Relaxed surfaces of SeSbBr (P-3m1)

Miller indices refer to the conventional cell with roughly a = 4.0 Å, c = 12.8 Å. A slab's termination, or an adsorbate's site, needn't be the most stable one. Unless it was free, the lattice is the bulk crystal's, which may come from another functional.

A (0001) slab with H2O added as an adsorbate (Br6H2OSb6Se6), relaxed in r2SCAN+D4 with the first 12 atoms held:
21
Lattice="0 6.9834 0 -6.0478 3.4917 0 0 0 24.1997" pbc="T T F"
Se -4.032 2.328 5.891
Se 0 2.328 5.891
Se -2.016 5.819 5.891
Sb 0 0 7.416
Sb -2.016 3.492 7.416
Sb -4.032 6.983 7.416
Br -2.016 1.164 9.304
Br -4.032 4.656 9.304
Br 0 4.656 9.304
Br -4.032 2.328 12.395
Br 0 2.328 12.395
Br -2.016 5.819 12.395
Sb -2.015 3.507 14.285
Sb -4.056 6.998 14.281
Sb -0.012 6.976 14.287
Se -2.024 1.178 15.804
Se -4.047 4.655 15.804
Se -6.043 8.145 15.816
H -2.757 5.36 18.366
H -2.021 6.685 18.361
O -1.878 5.739 18.457
